Relaxed structures from a DFT study of Si at the coincidence interface of Ru(0001) with β-Si3N4(0001)

They can include metastable forms and reference structures, such as a clean host or a free molecule. Learned potentials proposed many of the starting structures, and made any amorphous part.

A periodic cell (N96Ru149Si73), relaxed in r2SCAN with the first 67 atoms held:
318
Lattice="13.5215 0 0 -6.7608 11.71 0 0 0 24.551" pbc="T T T"
Ru 2.24 0.791 0.638
Ru 4.955 5.45 0.638
Ru -3.128 5.488 0.618
Ru -0.438 5.472 0.638
Ru 6.314 7.772 0.618
Ru -3.189 10.163 0.618
Ru 4.944 0.763 0.735
Ru -0.457 0.888 0.662
Ru -1.814 3.144 0.735
Ru 6.22 3.066 0.662
Ru 9.002 3.11 0.68
Ru 7.588 5.405 0.707
Ru -1.715 7.775 0.707
Ru 0.995 7.759 0.662
Ru 3.627 7.806 0.735
Ru -0.434 10.147 0.68
Ru -5.877 10.243 0.707
Ru 4.95 10.166 0.68
Ru 7.614 0.785 0.839
Ru 10.392 0.82 0.839
Ru 3.578 3.05 0.823
Ru 0.849 3.183 0.823
Ru 2.329 5.48 0.823
Ru -4.508 7.808 0.788
Ru 2.273 10.108 0.839
N 11.282 1.07 21.818
N 2.063 1.39 21.819
N 6.953 1.432 21.818
N 4.525 4.998 21.819
N 0.169 5.326 21.819
N 8.827 5.316 21.804
N -2.257 8.893 21.804
N 2.044 9.211 21.818
N 6.948 9.215 21.804
Si 9.543 3.704 21.879
Si -1.563 5.524 21.944
Si 5.563 6.399 21.944
Si 5.194 9.401 21.879
Si -1.219 10.318 21.879
Si -4.003 11.5 21.944
N 4.497 0.027 22.009
Si 5.221 1.648 21.953
Si -1.186 2.462 21.953
N -2.228 3.9 22.009
Si 2.723 7.603 21.953
N 4.488 7.787 22.009
N 9.013 0.001 23.216
Si 10.805 0.17 23.215
Si 7.971 1.469 23.215
N 8.974 2.833 23.203
N 2.252 3.904 23.213
Si 8.375 6.158 23.232
N -4.508 7.808 23.184
Si -2.761 8.08 23.232
Si 7.904 9.185 23.232
Si 1.502 10.075 23.215
N -0.181 10.261 23.203
N 4.724 10.329 23.203
Si 1.597 2.174 23.281
Si 4.079 4.202 23.281
Si 1.082 5.337 23.281
N -0.166 2.264 23.372
N 4.882 2.631 23.372
N -2.109 6.414 23.38
N 6.606 6.427 23.38
N 2.041 6.818 23.372
N -4.501 10.583 23.38
Ru 10.342 3.921 2.737
Ru 4.986 8.602 2.737
Ru -1.801 10.904 2.745
Ru 0.922 1.539 2.786
Ru 3.59 1.505 2.809
Ru 6.29 1.57 2.787
Ru 11.736 1.578 2.786
Ru -0.492 3.94 2.804
Ru 2.257 3.906 2.827
Ru 4.968 3.926 2.779
Ru 7.65 3.89 2.763
Ru -1.824 6.235 2.844
Ru 0.88 6.245 2.78
Ru 9.013 6.202 2.757
Ru 3.657 6.265 2.81
Ru 6.313 6.269 2.842
Ru -3.113 8.605 2.756
Ru -0.43 8.587 2.764
Ru 2.26 8.568 2.787
Ru 7.625 8.612 2.756
Ru -4.483 10.919 2.849
Ru 6.3 10.947 2.773
Ru 8.995 1.583 2.865
Ru 0.897 10.903 2.864
Ru 3.635 10.94 2.863
Ru 2.253 0.776 4.945
Ru 4.962 0.772 4.936
Ru 7.647 0.78 4.935
Ru 10.37 0.796 4.934
Ru 13.067 0.785 4.923
Ru 0.887 3.12 4.919
Ru 3.618 3.115 4.924
Ru 6.311 3.121 4.929
Ru 9.016 3.143 4.925
Ru 11.707 3.123 4.936
Ru -0.452 5.468 4.911
Ru 2.254 5.476 4.931
Ru 4.963 5.462 4.913
Ru 7.666 5.456 4.905
Ru 10.358 5.453 4.921
Ru -4.506 7.806 4.902
Ru -1.799 7.813 4.904
Ru 0.904 7.804 4.929
Ru 3.61 7.815 4.937
Ru 6.305 7.815 4.923
Ru -3.137 10.142 4.912
Ru -0.471 10.142 4.925
Ru 2.263 10.136 4.935
Ru 4.974 10.135 4.926
Ru 7.651 10.146 4.9
Ru 9.021 6.265 7.044
Ru -3.165 8.58 7.041
Ru 7.676 8.574 7.042
Ru 0.915 1.559 7.077
Ru 3.593 1.572 7.087
Ru 6.314 1.586 7.091
Ru 9.022 1.562 7.093
Ru 11.741 1.552 7.09
Ru -0.431 3.892 7.097
Ru 2.258 3.906 7.054
Ru 4.956 3.9 7.093
Ru 7.672 3.902 7.069
Ru 10.38 3.888 7.073
Ru 0.91 6.247 7.093
Ru 3.59 6.243 7.096
Ru 6.315 6.242 7.088
Ru -1.794 6.257 7.09
Ru -0.449 8.596 7.065
Ru 2.237 8.583 7.093
Ru 4.943 8.587 7.073
Ru -4.516 10.937 7.072
Ru -1.787 10.948 7.071
Ru 0.902 10.935 7.083
Ru 3.606 10.927 7.088
Ru 6.299 10.924 7.059
Ru 10.353 5.473 9.149
Ru -3.135 10.145 9.138
Ru 7.607 10.095 9.148
Ru 13.098 0.73 9.242
Si 2.216 0.838 9.198
Ru 4.953 0.844 9.215
Ru 7.654 0.797 9.217
Ru 10.388 0.771 9.216
Ru -1.737 3.079 9.21
Ru 9.021 3.116 9.21
Ru 6.333 3.164 9.247
Ru -0.42 5.449 9.167
Ru 4.934 5.441 9.167
Ru 7.731 5.457 9.155
Ru -4.506 7.813 9.23
Ru 3.542 7.778 9.214
Ru 6.331 7.826 9.151
Ru -1.834 7.884 9.156
Ru 2.242 10.149 9.217
Ru -0.441 10.157 9.207
Ru 4.949 10.152 9.212
Ru 0.927 3.096 9.267
Ru 3.632 3.147 9.275
Ru 2.227 5.483 9.269
Ru 0.858 7.804 9.25
Ru -1.839 6.288 11.107
Ru 6.365 6.271 11.108
Ru -4.514 10.934 11.066
Ru 10.504 3.916 11.216
Ru 4.901 8.476 11.22
Ru -1.866 11.032 11.221
Ru 11.737 1.417 11.282
Ru 9.047 1.513 11.262
Ru 6.437 1.645 11.282
Ru 2.258 3.916 11.276
Ru 4.985 4.006 11.35
Ru 7.692 4.005 11.334
Ru 9.046 6.192 11.311
Ru -3.121 8.646 11.306
Ru -0.548 8.58 11.329
Ru 7.608 8.59 11.307
Ru 2.129 8.657 11.287
Ru 6.38 10.845 11.344
Ru 3.546 10.939 11.266
Ru 0.937 10.982 11.263
Ru 0.959 1.529 11.394
Ru 3.568 1.653 11.415
Ru -0.349 3.906 11.361
Ru 0.827 6.222 11.359
Ru 3.547 6.169 11.384
N 2.113 1.398 13.223
N 4.51 5.037 13.224
N 0.156 5.307 13.223
N 8.674 5.286 13.225
N -2.152 8.771 13.225
N 7.006 9.387 13.217
N 11.31 1.213 13.318
N 6.806 1.394 13.32
Si 5.095 1.555 13.326
Si -1.196 2.601 13.318
Si 9.387 3.723 13.308
N 11.152 3.973 13.35
Si -1.579 5.59 13.28
Si 5.634 6.389 13.281
Si 2.869 7.559 13.331
N 2.159 9.123 13.321
Si 5.295 9.543 13.31
Si -1.156 10.166 13.315
Si -4.056 11.45 13.26
N 4.639 7.889 13.357
N -2.257 11.563 13.354
N 9.011 0.007 14.547
N 2.254 3.911 14.518
Si 10.763 0.262 14.625
Si 7.913 1.396 14.623
Si 1.574 2.299 14.618
Si 3.99 4.122 14.618
Si 1.204 5.31 14.618
Si 8.281 6.208 14.638
N -4.509 7.811 14.573
Si -2.754 7.974 14.637
Si 7.995 9.252 14.634
Si 1.6 10.071 14.626
N -0.172 2.519 14.722
N 4.666 2.498 14.724
N 8.936 2.832 14.705
N -2.047 6.392 14.742
N 6.559 6.386 14.744
N 2.272 6.707 14.725
N -0.156 10.23 14.708
N 4.741 10.371 14.708
N -4.514 10.655 14.734
N 4.518 0.005 16.108
N 11.268 1.061 16.112
N 2.024 1.435 16.097
N 6.972 1.43 16.112
Si 5.221 1.628 16.14
Si -1.204 2.477 16.139
Si 9.499 3.713 16.116
N 11.265 3.897 16.108
N 4.511 4.945 16.097
N 0.228 5.345 16.096
N 8.783 5.332 16.09
Si -1.534 5.512 16.141
Si 5.538 6.386 16.143
Si 2.746 7.619 16.143
N 4.502 7.82 16.111
N -2.246 8.848 16.089
N 2.042 9.235 16.113
N 6.984 9.252 16.086
Si 5.225 9.441 16.116
Si -1.202 10.277 16.117
Si -4.003 11.535 16.135
N 9.014 0.004 17.528
Si 10.771 0.198 17.537
Si 7.967 1.429 17.536
Si 1.539 2.29 17.537
N 2.253 3.907 17.52
Si 4.01 4.096 17.537
Si 1.211 5.334 17.537
Si 8.297 6.194 17.527
N -4.508 7.81 17.516
Si -2.749 7.996 17.527
Si 7.974 9.24 17.524
Si 1.542 10.095 17.538
N -0.22 2.462 17.579
N 4.741 2.487 17.581
N 8.996 2.869 17.552
N -2.015 6.383 17.576
N 6.534 6.365 17.577
N 2.239 6.771 17.581
N -0.22 10.264 17.554
N 4.745 10.296 17.553
N -4.518 10.682 17.572
N 4.504 0.004 19.027
N 11.286 1.038 18.98
N 2.016 1.425 18.982
N 6.981 1.453 18.98
Si 5.22 1.622 19.025
Si -1.208 2.478 19.025
Si 9.513 3.717 18.988
N -2.251 3.907 19.027
N 4.52 4.942 18.983
N 8.776 5.328 18.966
N 0.223 5.351 18.982
Si -1.538 5.522 19.021
Si 5.548 6.381 19.022
Si 2.747 7.617 19.026
N 4.506 7.807 19.028
N -2.24 8.844 18.966
N 2.013 9.227 18.981
N 6.984 9.257 18.965
Si 5.221 9.424 18.988
Si -1.213 10.287 18.989
Si -4.012 11.525 19.019
N 9.013 0.002 20.439
Si 10.776 0.182 20.407
Si 7.976 1.438 20.407
Si 1.538 2.287 20.417
N 9.018 2.868 20.419
N 2.253 3.905 20.441
Si 4.011 4.095 20.417
Si 1.208 5.333 20.418
Si 8.296 6.196 20.397
N -4.508 7.809 20.416
Si -2.753 7.994 20.396
Si 7.975 9.236 20.396
Si 1.528 10.095 20.408
N -0.232 10.282 20.419
N 4.733 10.275 20.419
N -0.217 2.464 20.47
N 4.736 2.487 20.47
N -2.03 6.383 20.466
N 6.54 6.375 20.466
N 2.239 6.764 20.47
N -4.513 10.668 20.465

A periodic cell (N96Ru149Si73), relaxed in r2SCAN with the first 67 atoms held:
318
Lattice="13.5215 0 0 -6.7608 11.71 0 0 0 24.551" pbc="T T T"
Ru 2.24 0.791 0.638
Ru 4.955 5.45 0.638
Ru -3.128 5.488 0.618
Ru -0.438 5.472 0.638
Ru 6.314 7.772 0.618
Ru -3.189 10.163 0.618
Ru 4.944 0.763 0.735
Ru -0.457 0.888 0.662
Ru -1.814 3.144 0.735
Ru 6.22 3.066 0.662
Ru 9.002 3.11 0.68
Ru 7.588 5.405 0.707
Ru -1.715 7.775 0.707
Ru 0.995 7.759 0.662
Ru 3.627 7.806 0.735
Ru -0.434 10.147 0.68
Ru -5.877 10.243 0.707
Ru 4.95 10.166 0.68
Ru 7.614 0.785 0.839
Ru 10.392 0.82 0.839
Ru 3.578 3.05 0.823
Ru 0.849 3.183 0.823
Ru 2.329 5.48 0.823
Ru -4.508 7.808 0.788
Ru 2.273 10.108 0.839
N 11.282 1.07 21.818
N 2.063 1.39 21.819
N 6.953 1.432 21.818
N 4.525 4.998 21.819
N 0.169 5.326 21.819
N 8.827 5.316 21.804
N -2.257 8.893 21.804
N 2.044 9.211 21.818
N 6.948 9.215 21.804
Si 9.543 3.704 21.879
Si -1.563 5.524 21.944
Si 5.563 6.399 21.944
Si 5.194 9.401 21.879
Si -1.219 10.318 21.879
Si -4.003 11.5 21.944
N 4.497 0.027 22.009
Si 5.221 1.648 21.953
Si -1.186 2.462 21.953
N -2.228 3.9 22.009
Si 2.723 7.603 21.953
N 4.488 7.787 22.009
N 9.013 0.001 23.216
Si 10.805 0.17 23.215
Si 7.971 1.469 23.215
N 8.974 2.833 23.203
N 2.252 3.904 23.213
Si 8.375 6.158 23.232
N -4.508 7.808 23.184
Si -2.761 8.08 23.232
Si 7.904 9.185 23.232
Si 1.502 10.075 23.215
N -0.181 10.261 23.203
N 4.724 10.329 23.203
Si 1.597 2.174 23.281
Si 4.079 4.202 23.281
Si 1.082 5.337 23.281
N -0.166 2.264 23.372
N 4.882 2.631 23.372
N -2.109 6.414 23.38
N 6.606 6.427 23.38
N 2.041 6.818 23.372
N -4.501 10.583 23.38
Ru 10.338 3.917 2.737
Ru 4.983 8.603 2.737
Ru -1.807 10.899 2.737
Ru 0.914 1.54 2.777
Ru 3.592 1.506 2.809
Ru 6.288 1.567 2.789
Ru 11.731 1.574 2.798
Ru -0.493 3.938 2.805
Ru 2.25 3.902 2.822
Ru 4.965 3.923 2.78
Ru 7.65 3.887 2.763
Ru -1.828 6.233 2.842
Ru 0.876 6.243 2.78
Ru 9.009 6.2 2.758
Ru 3.655 6.262 2.809
Ru 6.311 6.267 2.845
Ru -3.118 8.607 2.758
Ru -0.433 8.586 2.763
Ru 2.256 8.565 2.786
Ru 7.622 8.61 2.758
Ru -4.491 10.915 2.844
Ru 6.298 10.944 2.765
Ru 8.992 1.581 2.861
Ru 0.892 10.9 2.863
Ru 3.633 10.936 2.861
Ru 2.244 0.772 4.914
Ru 4.955 0.767 4.934
Ru 7.64 0.776 4.935
Ru 10.363 0.789 4.935
Ru 13.061 0.78 4.929
Ru 0.881 3.108 4.94
Ru 3.61 3.109 4.932
Ru 6.305 3.113 4.929
Ru 9.011 3.135 4.933
Ru 11.702 3.115 4.934
Ru -0.458 5.465 4.91
Ru 2.248 5.473 4.928
Ru 4.958 5.458 4.912
Ru 7.661 5.452 4.909
Ru 10.349 5.451 4.918
Ru -1.806 7.811 4.901
Ru 0.896 7.801 4.926
Ru 3.603 7.811 4.936
Ru 6.297 7.814 4.926
Ru 9.009 7.803 4.903
Ru -3.151 10.143 4.924
Ru -0.477 10.136 4.926
Ru 2.256 10.128 4.932
Ru 4.968 10.131 4.941
Ru 7.645 10.143 4.908
Ru 9.013 6.254 7.044
Ru -3.179 8.578 7.046
Ru 7.665 8.568 7.048
Ru 11.723 1.537 7.107
Ru 0.887 1.556 7.098
Ru 3.598 1.573 7.099
Ru 6.306 1.573 7.093
Ru 9.012 1.553 7.091
Ru -0.445 3.884 7.086
Ru 2.246 3.895 7.053
Ru 4.947 3.89 7.092
Ru 7.666 3.889 7.07
Ru 10.368 3.88 7.072
Ru -1.813 6.249 7.081
Ru 0.901 6.235 7.086
Ru 3.582 6.229 7.093
Ru 6.31 6.232 7.083
Ru -0.463 8.589 7.064
Ru 2.227 8.569 7.087
Ru 4.936 8.581 7.079
Ru -4.525 10.923 7.09
Ru -1.804 10.937 7.074
Ru 0.886 10.924 7.089
Ru 3.598 10.909 7.078
Ru 6.296 10.921 7.076
Ru 10.34 5.462 9.143
Ru 2.233 0.792 9.171
Ru 4.95 0.843 9.213
Ru 7.654 0.777 9.207
Ru 10.385 0.753 9.216
Ru -1.743 3.065 9.191
Ru 9.019 3.096 9.212
Ru -0.44 5.449 9.155
Ru 4.929 5.436 9.165
Ru 7.725 5.441 9.152
Ru 0.843 7.783 9.24
Ru 3.528 7.757 9.209
Ru 6.315 7.799 9.154
Ru 9.003 7.793 9.232
Ru -1.841 7.861 9.151
Ru -3.171 10.126 9.156
Ru -0.456 10.144 9.211
Ru 2.221 10.125 9.195
Ru 4.937 10.136 9.219
Ru 7.614 10.088 9.15
Ru 13.027 0.766 9.277
Ru 0.881 3.081 9.269
Ru 3.626 3.127 9.266
Ru 6.319 3.145 9.25
Ru 2.214 5.471 9.264
Ru 6.357 6.239 11.107
Ru -1.853 6.275 11.105
Ru -4.538 10.878 11.119
Ru 10.521 3.862 11.216
Ru 4.893 8.454 11.213
Ru -1.889 11.031 11.22
Ru 9.029 1.525 11.256
Ru 6.44 1.621 11.287
Ru 2.245 3.89 11.26
Ru 7.705 3.966 11.317
Ru 9.047 6.165 11.308
Ru -3.129 8.629 11.311
Ru -0.565 8.554 11.33
Ru 2.101 8.614 11.278
Ru 7.6 8.567 11.316
Ru 3.52 10.802 11.283
Ru 6.355 10.815 11.345
Ru 0.927 10.961 11.256
Ru 0.939 1.509 11.37
Ru 3.521 1.643 11.394
Ru -0.358 3.874 11.385
Ru 4.968 3.973 11.358
Ru 3.546 6.137 11.39
Ru 0.804 6.188 11.357
Si 11.61 1.084 11.527
N 2.108 1.396 13.234
N 4.521 5.042 13.221
N 0.157 5.307 13.234
N 8.69 5.298 13.23
N -2.129 8.776 13.222
N 7.017 9.369 13.224
N 11.428 1.248 13.313
N 6.826 1.392 13.325
Si 5.116 1.556 13.322
Si -1.133 2.689 13.346
Si 9.399 3.737 13.305
Si -1.575 5.613 13.282
Si 5.646 6.395 13.281
Si 2.886 7.571 13.321
N 2.205 9.156 13.305
Si 5.306 9.547 13.302
Si -1.129 10.175 13.304
Si -4.039 11.456 13.285
N 11.161 3.995 13.364
N 4.651 7.894 13.357
N -2.242 11.568 13.358
N 9.055 0.032 14.526
N 2.272 3.923 14.522
Si 10.809 0.288 14.623
Si 7.937 1.41 14.619
Si 1.599 2.312 14.633
Si 4.007 4.129 14.617
Si 1.217 5.32 14.621
Si 8.296 6.218 14.64
N -4.492 7.82 14.577
Si -2.738 7.988 14.638
Si 8.007 9.254 14.639
Si 1.63 10.093 14.616
N 4.679 2.502 14.719
N 8.96 2.843 14.704
N -2.033 6.408 14.748
N 6.572 6.394 14.744
N 2.276 6.727 14.716
N -0.13 10.242 14.702
N 4.771 10.391 14.702
N -4.501 10.657 14.749
N -0.14 2.561 14.756
N 4.535 0.012 16.108
N 11.294 1.079 16.112
N 2.043 1.442 16.107
N 6.99 1.437 16.107
Si 5.237 1.634 16.137
Si 9.514 3.725 16.117
N -2.242 3.911 16.116
N 4.525 4.953 16.096
N 8.794 5.34 16.092
N 0.242 5.36 16.098
Si -1.519 5.527 16.145
Si 5.551 6.396 16.142
Si 2.757 7.633 16.138
N 4.514 7.832 16.106
N -2.229 8.86 16.089
N 2.063 9.253 16.107
N 6.996 9.257 16.09
Si 5.24 9.453 16.113
Si -1.182 10.286 16.113
Si -3.986 11.539 16.146
Si -1.184 2.5 16.158
N 9.028 0.014 17.521
Si 10.785 0.208 17.534
Si 7.98 1.438 17.535
Si 1.553 2.299 17.546
N 2.265 3.916 17.521
Si 4.023 4.103 17.535
Si 1.223 5.344 17.539
Si 8.307 6.202 17.529
N -4.496 7.817 17.517
Si -2.739 8.006 17.526
Si 7.984 9.246 17.528
Si 1.557 10.105 17.535
N -0.205 2.473 17.595
N 4.754 2.494 17.576
N 9.009 2.877 17.552
N -2.005 6.394 17.578
N 6.543 6.373 17.578
N 2.25 6.783 17.576
N -0.206 10.272 17.553
N 4.757 10.307 17.55
N -4.507 10.687 17.578
N 4.513 0.009 19.026
N 11.294 1.044 18.981
N 2.027 1.429 18.988
N 6.989 1.458 18.976
Si 5.228 1.627 19.023
Si -1.201 2.485 19.033
Si 9.52 3.723 18.99
N -2.244 3.913 19.03
N 4.527 4.947 18.983
N 8.782 5.333 18.968
N 0.23 5.358 18.981
Si -1.53 5.528 19.022
Si 5.555 6.386 19.022
Si 2.755 7.624 19.025
N 4.513 7.812 19.026
N -2.232 8.85 18.967
N 2.022 9.234 18.979
N 6.991 9.262 18.965
Si 5.228 9.43 18.986
Si -1.204 10.292 18.987
Si -4.003 11.529 19.024
N 9.017 0.004 20.437
Si 10.78 0.185 20.406
Si 7.978 1.441 20.407
Si 1.543 2.291 20.421
N 9.021 2.87 20.418
N 2.256 3.909 20.441
Si 4.015 4.098 20.416
Si 1.212 5.336 20.419
Si 8.3 6.199 20.398
N -4.505 7.811 20.416
Si -2.749 7.997 20.395
Si 7.978 9.238 20.398
Si 1.531 10.097 20.408
N -0.228 10.284 20.42
N 4.737 10.278 20.418
N -0.213 2.467 20.475
N 4.74 2.49 20.468
N -2.026 6.386 20.466
N 6.543 6.378 20.468
N 2.243 6.768 20.467
N -4.509 10.669 20.465

A periodic cell (N96Ru150Si73), relaxed in r2SCAN with the first 67 atoms held:
319
Lattice="13.5215 0 0 -6.7608 11.71 0 0 0 24.551" pbc="T T T"
Ru 2.24 0.791 0.638
Ru 4.955 5.45 0.638
Ru -3.128 5.488 0.618
Ru -0.438 5.472 0.638
Ru 6.314 7.772 0.618
Ru -3.189 10.163 0.618
Ru 4.944 0.763 0.735
Ru -0.457 0.888 0.662
Ru -1.814 3.144 0.735
Ru 6.22 3.066 0.662
Ru 9.002 3.11 0.68
Ru 7.588 5.405 0.707
Ru -1.715 7.775 0.707
Ru 0.995 7.759 0.662
Ru 3.627 7.806 0.735
Ru -0.434 10.147 0.68
Ru -5.877 10.243 0.707
Ru 4.95 10.166 0.68
Ru 7.614 0.785 0.839
Ru 10.392 0.82 0.839
Ru 3.578 3.05 0.823
Ru 0.849 3.183 0.823
Ru 2.329 5.48 0.823
Ru -4.508 7.808 0.788
Ru 2.273 10.108 0.839
N 11.282 1.07 21.818
N 2.063 1.39 21.819
N 6.953 1.432 21.818
N 4.525 4.998 21.819
N 0.169 5.326 21.819
N 8.827 5.316 21.804
N -2.257 8.893 21.804
N 2.044 9.211 21.818
N 6.948 9.215 21.804
Si 9.543 3.704 21.879
Si -1.563 5.524 21.944
Si 5.563 6.399 21.944
Si 5.194 9.401 21.879
Si -1.219 10.318 21.879
Si -4.003 11.5 21.944
N 4.497 0.027 22.009
Si 5.221 1.648 21.953
Si -1.186 2.462 21.953
N -2.228 3.9 22.009
Si 2.723 7.603 21.953
N 4.488 7.787 22.009
N 9.013 0.001 23.216
Si 10.805 0.17 23.215
Si 7.971 1.469 23.215
N 8.974 2.833 23.203
N 2.252 3.904 23.213
Si 8.375 6.158 23.232
N -4.508 7.808 23.184
Si -2.761 8.08 23.232
Si 7.904 9.185 23.232
Si 1.502 10.075 23.215
N -0.181 10.261 23.203
N 4.724 10.329 23.203
Si 1.597 2.174 23.281
Si 4.079 4.202 23.281
Si 1.082 5.337 23.281
N -0.166 2.264 23.372
N 4.882 2.631 23.372
N -2.109 6.414 23.38
N 6.606 6.427 23.38
N 2.041 6.818 23.372
N -4.501 10.583 23.38
Ru 10.337 3.923 2.736
Ru 4.984 8.601 2.731
Ru -1.808 10.903 2.735
Ru 0.913 1.546 2.777
Ru 3.593 1.512 2.805
Ru 6.286 1.572 2.786
Ru 11.731 1.583 2.784
Ru -0.497 3.944 2.802
Ru 2.252 3.908 2.818
Ru 4.965 3.928 2.778
Ru 7.647 3.893 2.761
Ru -1.831 6.239 2.842
Ru 0.873 6.248 2.776
Ru 9.008 6.205 2.757
Ru 3.654 6.265 2.806
Ru 6.31 6.273 2.841
Ru -3.119 8.61 2.754
Ru -0.435 8.589 2.762
Ru 2.252 8.568 2.78
Ru 7.622 8.613 2.754
Ru -4.488 10.92 2.838
Ru 6.296 10.95 2.767
Ru 8.99 1.587 2.86
Ru 0.889 10.905 2.86
Ru 3.627 10.944 2.856
Ru 2.242 0.784 4.91
Ru 4.955 0.776 4.935
Ru 7.638 0.784 4.928
Ru 10.361 0.805 4.922
Ru 13.063 0.789 4.915
Ru 0.88 3.127 4.917
Ru 3.611 3.121 4.925
Ru 6.302 3.125 4.926
Ru 9.006 3.15 4.922
Ru 11.696 3.133 4.928
Ru -0.462 5.476 4.905
Ru 2.244 5.486 4.921
Ru 4.956 5.468 4.909
Ru 7.657 5.462 4.906
Ru 10.347 5.459 4.921
Ru -1.812 7.821 4.903
Ru 0.891 7.811 4.922
Ru 3.596 7.816 4.923
Ru 6.298 7.819 4.915
Ru 9.009 7.809 4.902
Ru -3.148 10.147 4.915
Ru -0.481 10.145 4.92
Ru 2.242 10.137 4.924
Ru 4.96 10.139 4.911
Ru 7.646 10.155 4.898
Ru 2.245 3.917 7.042
Ru 9.008 6.269 7.049
Ru 4.934 8.563 7.028
Ru 7.655 8.568 7.016
Ru 6.289 10.936 7.048
Ru 3.561 10.954 7.036
Ru 0.906 1.586 7.068
Ru 3.599 1.589 7.091
Ru 6.3 1.594 7.089
Ru 9.013 1.572 7.084
Ru 11.71 1.564 7.066
Ru -0.451 3.903 7.08
Ru 4.949 3.911 7.088
Ru 7.659 3.911 7.068
Ru 10.364 3.897 7.075
Ru 3.574 6.246 7.089
Ru -1.817 6.262 7.079
Ru 0.893 6.253 7.083
Ru 6.308 6.257 7.087
Ru -3.191 8.591 7.053
Ru -0.469 8.604 7.07
Ru 2.217 8.586 7.079
Ru -4.509 10.946 7.054
Ru -1.813 10.947 7.07
Ru 0.874 10.939 7.078
Ru 4.86 10.122 9.083
Ru 7.619 10.103 9.09
Ru -0.425 0.779 9.166
Ru 2.236 0.819 9.164
Ru 7.653 0.801 9.199
Ru 10.362 0.777 9.211
Ru 4.949 0.858 9.213
Ru -1.757 3.082 9.205
Ru 0.897 3.114 9.237
Ru 9.006 3.119 9.209
Ru 6.316 3.172 9.245
Ru -0.45 5.468 9.156
Ru 4.928 5.467 9.159
Ru 7.711 5.468 9.159
Ru 10.338 5.475 9.158
Ru 0.841 7.813 9.245
Ru 3.522 7.785 9.203
Ru 6.303 7.848 9.17
Ru 8.983 7.829 9.245
Ru -1.852 7.87 9.16
Ru -3.182 10.143 9.151
Ru -0.477 10.165 9.209
Ru 2.203 10.152 9.2
Ru 3.625 3.15 9.252
Ru 2.213 5.489 9.256
Si 6.136 10.733 10.93
Ru -1.853 6.275 11.121
Ru 6.358 6.288 11.114
Ru -4.565 10.912 11.145
Ru 2.25 3.907 11.246
Ru 10.501 3.887 11.225
Ru 3.478 10.924 11.232
Ru -1.925 11.048 11.22
Ru 11.748 1.374 11.289
Ru 9.025 1.525 11.258
Ru 6.418 1.648 11.274
Ru 4.966 4.005 11.345
Ru 7.681 4.012 11.327
Ru 0.812 6.222 11.345
Ru 9.023 6.205 11.31
Ru 4.861 8.475 11.257
Ru -0.57 8.567 11.333
Ru -3.145 8.653 11.314
Ru 2.111 8.667 11.284
Ru 7.566 8.671 11.349
Ru 0.909 10.992 11.258
Ru 1.016 1.604 11.386
Ru 3.596 1.663 11.359
Ru -0.346 3.916 11.374
Ru 3.54 6.176 11.377
Ru 6.751 11.531 12.893
N 4.531 5.018 13.226
N 0.171 5.284 13.222
N 8.687 5.261 13.234
N -2.129 8.762 13.223
N 2.094 1.371 13.281
N 6.844 1.361 13.318
Si 5.134 1.539 13.327
Si -1.112 2.603 13.318
Si 9.398 3.697 13.304
Si -1.569 5.55 13.283
Si 5.65 6.37 13.289
Si 2.876 7.545 13.326
N 2.175 9.11 13.32
Si 5.313 9.518 13.329
Si -1.124 10.161 13.298
Si -4.031 11.433 13.314
N 11.652 1.025 13.371
N 11.171 3.915 13.372
N 4.647 7.861 13.372
N 7.032 9.382 13.361
N -2.239 11.555 13.359
N 9.063 0.002 14.536
N 2.286 3.905 14.539
Si 7.945 1.378 14.621
Si 4.019 4.107 14.62
Si 1.221 5.295 14.623
Si 8.302 6.179 14.646
N -4.471 7.775 14.603
Si -2.717 7.952 14.637
Si 1.628 10.06 14.622
Si 10.814 0.21 14.665
Si 1.605 2.306 14.668
N 4.693 2.48 14.724
N 8.977 2.804 14.709
N -2.023 6.366 14.741
N 2.28 6.697 14.725
Si 8.041 9.199 14.728
N -0.129 10.227 14.703
N -0.13 2.567 14.763
N 6.579 6.374 14.752
N 4.714 10.299 14.757
N -4.463 10.614 14.791
N 11.307 1.045 16.126
N 2.049 1.419 16.128
N 6.999 1.415 16.11
Si 5.248 1.615 16.144
Si 9.521 3.697 16.123
N -2.239 3.886 16.124
N 4.535 4.925 16.101
N 0.246 5.338 16.102
N 8.796 5.309 16.1
Si -1.513 5.5 16.147
Si 2.758 7.604 16.145
N 4.516 7.789 16.13
N -2.213 8.829 16.089
N 2.058 9.223 16.115
N 7.002 9.226 16.145
Si -1.175 10.264 16.114
N -2.214 11.704 16.122
Si -1.18 2.479 16.157
Si 5.559 6.364 16.151
Si 5.238 9.4 16.154
Si -3.969 11.52 16.176
Si 7.986 1.417 17.54
N 2.268 3.898 17.529
Si 4.026 4.084 17.54
Si 1.225 5.326 17.544
Si 8.313 6.181 17.534
N -4.488 7.799 17.531
Si -2.729 7.986 17.529
Si 1.559 10.084 17.54
N 2.273 11.703 17.527
Si 10.791 0.184 17.551
Si 1.555 2.283 17.56
N -0.203 2.456 17.598
N 4.76 2.477 17.58
N 9.015 2.855 17.559
N -2.001 6.373 17.578
N 6.551 6.351 17.585
N 2.251 6.763 17.585
Si 7.993 9.227 17.569
N -0.202 10.256 17.556
N 4.758 10.281 17.574
N -4.498 10.669 17.604
N 4.518 0 19.035
N 11.298 1.032 18.988
N 2.03 1.419 18.999
N 6.993 1.446 18.979
Si 5.233 1.617 19.028
Si -1.199 2.473 19.035
Si 9.523 3.709 18.994
N -2.242 3.9 19.034
N 4.53 4.935 18.983
N 0.231 5.345 18.985
N 8.787 5.319 18.974
Si -1.528 5.515 19.025
Si 5.559 6.373 19.025
Si 2.757 7.611 19.03
N 4.517 7.798 19.037
N -2.226 8.838 18.967
N 2.024 9.22 18.984
N 6.993 9.248 18.991
Si 5.23 9.415 19.006
Si -1.201 10.282 18.989
Si -3.997 11.521 19.04
Si 10.779 0.179 20.412
Si 7.98 1.434 20.41
Si 1.543 2.288 20.425
N 9.023 2.863 20.422
N 2.257 3.904 20.444
Si 4.016 4.093 20.418
Si 1.213 5.331 20.422
Si 8.302 6.193 20.399
N -4.5 7.805 20.421
Si -2.745 7.991 20.397
Si 7.985 9.23 20.412
Si 1.532 10.091 20.408
N -0.226 10.279 20.422
N 4.734 10.273 20.425
N 2.257 11.708 20.439
N -0.211 2.463 20.477
N 4.742 2.485 20.468
N -2.024 6.38 20.465
N 6.546 6.371 20.47
N 2.244 6.761 20.472
N -4.504 10.662 20.476
